Relaxed structures: bilayer Au2Se3O10

The layers stand free in vacuum.

One layer alone (2 Au, 10 O and 3 Se atoms), relaxed in r2SCAN+rVV10:
15
Lattice="6.2776 0 0 -3.1388 8.3945 0 0 0 22.68" pbc="T T F"
O 5.119 0 11.524
O 2.9 1.295 12.423
O -0.238 7.099 12.423
Se 4.018 0 12.669
O 4.81 2.911 13.538
O 1.671 5.483 13.538
O 0.9 2.371 13.803
Au 2.874 2.658 13.85
Au -0.264 5.737 13.849
O -2.239 6.024 13.803
O 4.479 0 14.237
Se -0.382 2.728 14.863
Se 2.757 5.667 14.863
O 2.92 4.017 15.327
O -0.218 4.378 15.327
